Relaxed structures: amorphous In57Zn28Sn15 oxide

A learned potential made each cell by melting and quenching, and DFT then relaxed it at 0 K.

A cell of the glass, with its volume free (In24O60Sn6Zn12), relaxed in r2SCAN+rVV10:
102
Lattice="10.9334 0 0 0 10.9334 0 0 0 10.9334" pbc="T T T"
O 10.119 2.36 0.06
O 0.311 9.724 0.124
O 3.258 10.003 0.409
O 8.779 10.48 0.484
In 3.885 4.663 0.589
O 1.576 1.232 0.656
O 2.14 7.363 0.717
O 6.536 1.252 0.877
O 1.912 4.136 0.954
In 6.876 4.869 1.096
In 8.516 1.797 1.228
In 6.742 10.157 1.211
O 10.23 6.997 1.312
Sn 9.886 9.031 1.513
In 3.751 8.237 1.642
Zn 1.281 5.945 1.677
In 0.596 2.716 1.832
O 5.317 3.783 1.905
O 4.418 6.226 2.001
In 1.798 10.641 2.026
O 8.383 3.832 2.171
O 7.522 6.489 2.247
Zn 5.651 1.987 2.44
O 5.454 9.151 2.427
O 0.05 4.646 2.688
O 8.211 9.26 2.736
O 9.925 1.584 2.808
Sn 9.269 5.705 2.85
O 0.142 9.671 2.956
O 1.686 1.448 3.302
O 2.786 9.269 3.279
O 7.296 1.447 3.603
O 2.025 6.432 3.634
In 6.709 7.836 3.58
O 4.63 0.945 3.766
Sn 3.962 5.829 3.929
Zn 1.023 8.174 3.969
O 10.228 6.982 4.086
Zn 8.231 10.698 4.134
In 8.789 2.833 4.254
Zn 3.107 2.046 4.384
In 4.463 9.807 4.426
Zn 0.146 1.065 4.488
O 2.862 4.073 4.491
O 4.764 7.575 4.518
In 0.875 4.841 4.656
O 8.634 4.886 4.696
O 5.291 4.76 5.031
O 6.608 9.728 4.963
O 10.785 3.026 5.057
Zn 5.889 1.678 5.178
O 7.438 7.078 5.423
O 9.385 0.332 5.606
O 0.96 8.579 5.846
O 7.347 2.643 6.044
In 9.552 6.711 6.069
O 1.167 0.796 6.201
O 4.113 1.977 6.188
In 7.026 4.817 6.171
In 3.848 4.053 6.494
O 0.318 5.662 6.471
O 4.037 9.863 6.526
Sn 7.211 8.707 6.575
Zn 0.537 2.62 6.892
In 10.824 10.049 6.859
O 3.134 6.278 6.984
In 2.619 8.371 7.019
O 9.166 8.574 6.993
In 2.873 0.673 7.437
In 8.441 1.362 7.42
O 2.024 3.768 7.423
O 8.357 5.575 7.596
O 5.474 4.394 7.849
O 7.054 10.321 7.794
O 9.988 2.576 8.006
Sn 1.43 5.585 8.148
O 6.306 7.565 8.052
O 1.674 9.943 8.267
O 9.781 10.847 8.561
In 4.555 6.276 8.665
In 5.194 9.693 8.796
O 4.472 0.683 8.908
O 0.809 7.349 8.87
O 3.733 8.219 8.94
O 1.801 1.675 9.059
O 7.559 2.137 9.17
In 5.618 2.535 9.163
Sn 7.561 6.331 9.267
In 8.384 9.63 9.45
Zn 9.448 3.604 9.502
O 0.215 4.773 9.577
O 2.992 5.269 9.601
Zn 1.885 3.45 9.894
O 8.881 7.671 9.892
In 0.16 0.75 9.978
In 1.907 8.733 10.06
O 5.851 5.896 10.348
Zn 10.474 6.51 10.28
O 6.48 9.239 10.338
O 4.066 2.846 10.436
Zn 3.258 1.006 10.532
O 8.363 4.931 10.465

A cell of the glass, with its volume free (In24O60Sn6Zn12), relaxed in r2SCAN+rVV10:
102
Lattice="10.9892 0 0 0 10.9892 0 0 0 10.9892" pbc="T T T"
O 10.477 2.211 0.074
In 4.723 8.891 0.121
O 3.669 7.041 0.754
In 2.61 0.463 0.869
O 0.713 8.007 0.904
O 6.467 7.969 0.958
O 0.494 0.083 1.068
In 7.297 2.945 1.217
In 2.129 3.797 1.439
Zn 10.699 6.262 1.616
O 4.196 4.384 1.696
In 5.544 6.147 1.719
Zn 10.52 9.429 1.677
O 3.312 9.574 1.663
O 7.4 4.925 1.927
Sn 10.436 1.645 2.042
Sn 2.294 7.697 2.144
O 8.46 1.547 2.242
O 0.205 3.463 2.334
O 1.519 5.769 2.251
O 2.637 1.774 2.524
O 5.815 2.279 2.506
Zn 7.316 8.639 2.604
O 9.173 9.041 2.972
O 6.196 10.083 3.197
Zn 4.414 9.621 3.34
O 9.912 5.975 3.367
In 4.214 3.081 3.532
O 6.519 6.889 3.578
O 3.765 7.64 3.563
O 0.995 8.451 3.555
O 10.828 0.629 3.72
In 6.79 0.986 3.736
In 7.94 5.347 3.903
Zn 1.743 0.7 3.999
In 0.541 4.721 4.06
O 2.496 4.014 4.238
Zn 10.222 7.726 4.201
Zn 9.5 10.388 4.473
O 3.129 10.362 4.567
O 7.607 3.594 5.021
O 4.984 1.712 5.076
Zn 5.326 6.703 5.056
In 2.372 8.302 5.148
O 7.999 0.381 5.232
O 4.956 4.647 5.239
O 1.178 6.328 5.513
O 10.638 3.629 5.622
O 9.55 8.774 5.686
O 1.795 1.54 5.796
O 8.757 6.159 5.83
In 3.035 5.141 5.901
In 3.58 0.589 6.257
In 5.958 3.112 6.314
O 3.791 7.145 6.271
O 10.27 0.209 6.743
Sn 0.133 2.043 6.74
In 8.836 4.265 6.661
O 6.348 7.156 6.811
O 1.78 9.37 6.765
Sn 8.333 7.706 7.055
Zn 10.908 9.414 7.124
Sn 8.271 0.408 7.198
Zn 5.011 8.439 7.326
O 9.093 2.354 7.476
O 1.949 4.451 7.514
In 0.504 6.078 7.47
O 6.508 1.41 7.639
O 4.367 10.188 7.604
O 7.684 9.524 7.704
O 6.89 4.26 7.857
O 3.828 1.974 7.963
O 10.167 7.704 7.965
O 10.093 4.828 8.277
O 0.782 2.081 8.657
In 5.952 5.999 8.701
In 2.558 9.26 8.657
Sn 2.515 3.145 8.977
O 1.58 7.254 8.979
In 7.619 2.582 9.12
O 7.71 7.21 9.145
In 5.025 0.685 9.181
O 4.076 4.584 9.195
O 4.411 7.722 9.178
O 0.575 9.843 9.153
O 8.563 0.54 9.287
In 7.715 9.286 9.889
In 10.556 0.423 9.985
In 2.995 6.175 9.975
In 10.746 7.951 9.995
O 3.373 10.513 10.139
In 10.439 4.108 10.171
O 6.032 10.278 10.322
O 1.548 4.541 10.417
O 6.027 2.237 10.473
O 8.376 3.823 10.569
O 6.027 5.427 10.711
O 3.017 2.375 10.832
Zn 4.841 3.716 10.877
Zn 7.954 5.835 10.876
O 9.893 6.119 10.908
O 9.482 9.396 10.885

A cell of the glass, with its volume free (In24O61Sn7Zn11), relaxed in r2SCAN+rVV10:
103
Lattice="10.9942 0 0 0 10.9942 0 0 0 10.9942" pbc="T T T"
In 4.409 5.063 0.061
O 5.776 6.574 0.108
O 3.337 0.236 0.325
O 8.949 10.436 0.311
O 10.82 6.452 0.443
O 8.004 7.913 0.4
O 9.46 3.529 0.849
O 5.638 9.53 0.841
Sn 7.102 10.865 0.816
In 9.948 8.516 0.905
O 7.194 1.878 1.013
In 1.482 10.643 1.05
O 2.876 5.955 1.289
O 4.134 3.407 1.424
Sn 7.284 6.242 1.414
O 0.929 3.536 1.623
O 1.326 8.613 1.605
O 6.931 4.312 1.936
Sn 10.56 5.022 1.877
Sn 8.372 2.786 2.423
Zn 2.591 4.252 2.431
O 8.998 6.125 2.424
Zn 5.454 9.126 2.726
O 1.634 0.676 2.829
O 9.592 1.244 2.791
Zn 5.403 3.452 2.947
O 9.467 8.822 2.899
O 7.011 10.673 2.86
O 6.606 7.338 3.071
In 2.15 7.361 3.051
O 0.801 5.825 3.265
In 0.356 2.151 3.461
O 9.838 3.842 3.575
O 4.076 7.846 3.631
O 4.427 4.941 3.767
Zn 3.159 0.867 3.873
In 8.929 10.583 3.872
O 7.103 2.581 3.985
O 4.526 10.429 4.001
In 8.602 7.327 4.051
O 1.846 3.502 4.174
O 4.478 2.207 4.359
Sn 5.362 6.55 4.604
In 6.025 0.767 4.705
O 10.74 10.265 4.839
O 1.755 8.036 5.004
In 0.119 4.76 5.082
O 7.215 5.729 5.158
O 10.18 6.623 5.44
In 3.577 9.221 5.426
O 7.786 0.124 5.542
In 3.47 3.838 5.455
In 7.599 3.729 5.597
O 10.901 2.112 5.725
Zn 10.866 8.46 5.654
O 2.528 0.207 5.799
O 5.516 8.198 5.924
O 8.385 8.317 5.889
O 4.221 5.799 6.189
Sn 0.568 0.272 6.31
Zn 2.244 6.682 6.337
O 9.334 4.349 6.569
O 1.604 4.91 6.553
O 5.494 0.179 6.894
In 8.53 6.414 6.874
In 7.03 9.524 6.858
O 6.466 2.945 7.088
Zn 3.738 1.003 7.23
O 3.117 8.191 7.233
O 0.28 9.5 7.318
O 3.565 2.968 7.36
In 10.127 2.83 7.753
In 4.788 7.099 7.863
O 6.655 5.988 8.042
Zn 5.242 4.06 8.123
O 0.224 1.069 8.171
In 6.914 1.194 8.213
O 8.211 10.539 8.319
In 2.104 4.449 8.577
In 1.724 8.892 8.638
O 3.001 10.784 8.629
O 9.125 7.197 8.692
O 6.048 8.581 8.812
O 3.957 5.418 8.996
O 1.256 6.55 9.007
O 8.582 2.236 9.062
O 0.047 4.022 9.238
Zn 1.872 1.114 9.441
Zn 10.376 5.95 9.524
In 9.935 10.794 9.477
Sn 7.309 7.126 9.652
O 5.875 0.6 10.038
O 2.525 2.887 9.996
O 5.627 3.479 10.007
O 3.222 8.299 10.023
In 4.537 9.87 10.066
O 0.27 9.266 10.282
In 7.689 3.439 10.528
O 8.135 5.445 10.554
O 0.389 0.942 10.786
In 4.327 2 10.878
Zn 0.352 2.873 10.893
In 1.794 7.172 10.986

A cell of the glass, with its volume free (In24O60Sn6Zn12), relaxed in r2SCAN+rVV10:
102
Lattice="10.9555 0 0 0 10.9555 0 0 0 10.9555" pbc="T T T"
In 0.723 3.955 0.023
O 7.241 1.213 0.127
In 0.835 7.248 0.352
In 3.856 4.551 0.588
O 10.116 10.81 0.581
O 10.762 2.23 0.704
O 6.747 4.202 0.752
In 8.577 5.213 0.786
O 4.835 6.294 0.825
O 4.479 2.485 0.963
O 10.639 5.532 1.005
O 2.526 8.265 1.047
O 5.291 8.809 1.014
In 8.966 9.171 1.334
O 2.173 0.261 1.389
O 7.893 7.204 1.515
O 2.146 3.759 1.649
Sn 6.435 2.503 1.723
Zn 4.959 10.586 1.753
O 10.705 8.164 1.874
Zn 2.89 1.923 2.032
Sn 4.124 7.607 2.184
In 9.982 1.253 2.434
O 8.206 2.322 2.739
Zn 1.747 9.786 2.695
O 5.843 0.891 2.862
Zn 10.391 6.526 2.912
O 8.822 5.213 3.046
O 8.698 10.351 3.036
O 3.759 9.471 3.12
O 5.499 3.744 3.172
O 3.19 6.098 3.297
In 1.395 4.056 3.542
O 0.398 0.182 3.597
In 7.59 6.875 3.591
O 5.611 7.489 3.597
O 10.623 2.878 3.909
O 2.664 2.333 3.987
Zn 7.525 0.629 4.135
O 1.175 8.703 4.2
O 0.504 5.712 4.393
In 4.9 2.238 4.52
In 8.54 3.71 4.49
In 4.99 5.501 4.451
O 9.317 7.692 4.484
In 10.245 9.617 4.567
Zn 1.026 1.528 4.815
In 2.053 7.054 4.932
In 4.692 9.298 4.941
O 7.157 2.266 5.249
O 6.992 5.595 5.179
O 5.019 0.37 5.385
O 4.461 3.932 5.679
O 3.935 7.236 5.699
O 8.714 10.759 5.676
In 10.083 6.538 6.073
O 6.08 8.677 6.381
O 9.162 4.717 6.504
O 0.436 1.703 6.595
Zn 7.822 9.288 6.725
O 10.939 9.811 6.728
O 0.985 7.095 6.816
O 3.429 9.602 6.966
Zn 4.328 0.37 7.184
Zn 6.965 1.993 7.154
Sn 9.881 0.463 7.338
In 7.3 5.828 7.319
O 8.64 7.492 7.331
O 2.526 4.564 7.487
Sn 4.471 4.148 7.645
Sn 4.561 7.915 7.56
O 3.589 2.101 7.759
O 6.541 3.82 7.813
O 5.249 6.067 7.801
In 1.456 9.039 7.903
O 8.729 1.994 7.98
In 1.55 2.67 8.047
Zn 9.464 3.82 8.206
O 5.85 0.893 8.354
O 8.529 10.191 8.362
In 1.534 5.998 8.571
O 2.924 7.679 8.801
O 0.293 4.217 8.869
O 10.808 1.023 9.122
Zn 9.202 8.352 9.065
O 5.447 8.671 9.239
O 0.101 7.726 9.389
O 1.962 10.183 9.614
O 4.645 3.89 9.668
O 7.536 6.053 9.667
In 6.691 10.507 9.711
In 4.248 1.785 9.849
Zn 6.782 4.14 9.759
O 2.105 2.217 10.117
O 8.845 3.752 10.102
In 9.091 1.678 10.27
In 3.628 9.142 10.39
O 7.92 8.96 10.508
O 2.092 5.587 10.586
O 4.709 10.935 10.72
Sn 0.966 0.564 10.762
In 6.437 7.392 10.809

A cell of the glass, with its volume free (In24O60Sn6Zn12), relaxed in r2SCAN+rVV10:
102
Lattice="10.8609 0 0 0 10.8609 0 0 0 10.8609" pbc="T T T"
O 10.137 10.642 0.018
O 5.112 8.168 0.213
Sn 8.971 1.381 0.275
O 7.325 2.808 0.404
O 7.152 5.628 0.393
Zn 8.543 9.459 0.43
O 2.758 9.726 0.59
O 2.254 6.808 0.734
In 0.203 6.859 0.697
O 4.672 1.327 0.904
O 9.913 2.949 1.148
Sn 8.586 4.496 1.235
In 4.905 10.066 1.232
In 6.698 7.366 1.421
O 9.565 8.069 1.368
O 1.716 4.033 1.546
Sn 3.435 5.443 1.662
In 2.758 2.058 1.855
O 6.931 9.411 1.865
In 5.982 2.624 2.103
O 8.797 0.642 2.258
O 10.077 5.547 2.255
O 1.396 0.543 2.421
O 4.203 3.693 2.374
Zn 2.065 9.535 2.46
O 5.066 6.405 2.663
O 7.416 3.976 2.925
O 3.996 9.58 3.104
O 6.127 0.912 3.182
O 7.695 6.792 3.287
In 9.708 7.482 3.335
In 0.588 4.41 3.369
O 0.99 8.188 3.393
In 10.508 0.684 3.455
Sn 7.584 10.432 3.53
O 2.463 5.659 3.561
O 10.279 2.753 3.752
O 3.392 1.734 3.959
Sn 6.398 5.462 4.119
O 9.338 9.461 4.08
Zn 4.805 8.082 4.162
Zn 3.472 3.881 4.337
In 4.72 0.195 4.588
O 10.641 6.085 4.813
O 6.276 9.512 4.791
In 8.661 2.905 4.908
Sn 1.713 7.074 4.94
O 1.673 3.524 5.009
O 5.227 4.049 4.973
O 8.323 0.869 5.082
O 5.768 6.825 5.448
O 0.311 0.383 5.504
O 7.717 4.616 5.537
In 2.077 1.483 5.559
O 3.386 7.998 5.557
In 10.032 9.448 6.073
O 5.668 1.345 6.151
In 8.996 6.025 6.251
O 3.327 10.779 6.263
O 0.805 8.249 6.481
Zn 6.625 8.278 6.527
O 2.186 5.834 6.55
O 8.589 7.962 6.696
O 9.849 3.047 6.755
In 5.67 3.291 6.91
In 0.873 4.191 6.884
Zn 4.238 6.635 6.921
In 7.539 0.555 7.025
Zn 2.464 9.257 7.069
O 1.772 2.38 7.501
Zn 4.681 0.261 7.613
O 6.322 9.906 7.617
O 10.347 5.67 7.734
O 9.415 10.597 7.734
In 10.816 1.316 7.751
O 4.634 4.816 7.888
O 7.22 2.342 8.136
In 1.225 6.809 8.241
O 5.628 7.354 8.188
Zn 8.736 3.58 8.392
O 7.724 5.238 8.383
O 1.267 10.557 8.455
O 4.531 2.195 8.575
O 2.869 7.995 8.56
O 1.523 4.74 9.109
In 3.306 3.713 9.225
In 8.916 6.714 9.265
Zn 6.027 8.931 9.322
Zn 10.564 9.696 9.306
O 9.944 2.359 9.445
In 5.886 5.727 9.437
O 4.622 10.571 9.547
O 10.763 7.791 9.586
In 2.61 0.261 9.921
In 5.963 1.532 9.925
O 7.693 8.133 10.112
O 7.473 0.229 10.404
Zn 3.267 8.06 10.427
O 2.203 2.204 10.549
In 0.497 3.605 10.593
O 9.873 5.266 10.566
O 4.299 4.958 10.691

A cell of the glass, with its volume free (In22O56Sn6Zn11), relaxed in r2SCAN+rVV10:
95
Lattice="10.754 0 0 0 10.754 0 0 0 10.754" pbc="T T T"
O 6.161 3.275 0.071
In 0.191 10.159 0.057
In 8.519 7.657 0.433
O 2.114 9.242 0.367
O 8.779 3.325 0.711
In 10.186 4.897 0.859
In 5.544 7.103 0.897
O 3.24 3.09 1.119
In 2.54 5.239 1.063
Sn 5.011 2.057 1.249
O 0.848 6.363 1.267
O 9.982 8.813 1.279
O 6.839 8.726 1.503
Sn 1.63 2.026 1.567
O 6.552 0.736 1.669
O 3.622 7.424 1.701
Zn 7.238 4.267 1.775
O 8.546 5.933 1.802
In 8.763 1.336 1.922
O 0.636 3.661 2.213
Sn 3.109 9.292 2.155
O 3.022 0.586 2.394
O 0.206 0.967 2.509
Zn 0.265 7.692 2.534
O 6.087 5.955 2.655
O 5.442 3.197 2.779
O 8.302 3.053 3.218
O 2.914 5.254 3.163
O 1.552 8.982 3.336
In 6.543 9.91 3.416
O 8.397 0.166 3.623
Zn 10.207 3.37 3.635
In 4.356 6.663 3.596
O 4.513 8.987 3.689
Zn 3.666 3.697 3.814
In 7.981 6.411 3.784
O 10.116 6.687 4.048
In 1.493 0.219 4.088
O 7.208 8.186 4.44
In 6.615 2.841 4.51
O 2.291 2.281 4.603
O 5.766 0.796 4.873
O 7.437 4.872 5.218
In 9.1 0.851 5.418
O 4.807 3.56 5.376
O 10.208 2.888 5.457
O 4.289 6.652 5.635
O 0.153 10.7 5.636
In 3.957 1.604 5.743
In 0.365 6.684 5.785
O 2.844 10.49 5.773
In 3.979 8.742 6.075
Zn 1.258 2.973 6.21
O 7.686 2.177 6.28
Zn 5.87 5.415 6.324
Zn 7.402 8.518 6.286
O 1.628 8.15 6.503
In 8.761 3.966 6.702
O 1.456 4.935 6.718
O 8.292 10.196 6.765
O 5.703 9.435 6.991
In 6.438 0.626 7.114
O 9.717 5.867 7.139
Sn 1.24 10.12 7.185
O 6.951 6.898 7.278
In 3.142 5.931 7.401
O 1.663 1.603 7.666
O 4.65 1.578 7.683
O 4.717 4.699 7.819
O 4.119 7.636 8.022
O 9.844 3.179 8.399
O 7.388 4.198 8.478
O 2.742 9.888 8.496
Zn 8.178 6.185 8.556
Zn 5.996 8.077 8.57
In 0.315 5.375 8.731
O 10.681 9.911 8.696
Zn 8.772 10.2 8.679
O 7.21 0.789 9.088
In 3.261 1.054 9.095
O 1.929 6.66 9.091
Zn 0.618 2.418 9.205
Sn 5.677 4.721 9.52
In 8.204 2.542 9.65
Sn 3.03 8.239 9.617
O 7.685 8.848 9.575
O 9.549 6.214 9.928
O 6.762 6.325 10.134
O 1.05 4.108 10.231
O 4.894 8.683 10.288
O 1.467 1.199 10.488
O 4.558 0.689 10.645
O 4.236 5.603 10.637
O 9.28 0.713 10.743
In 6.418 10.229 10.673
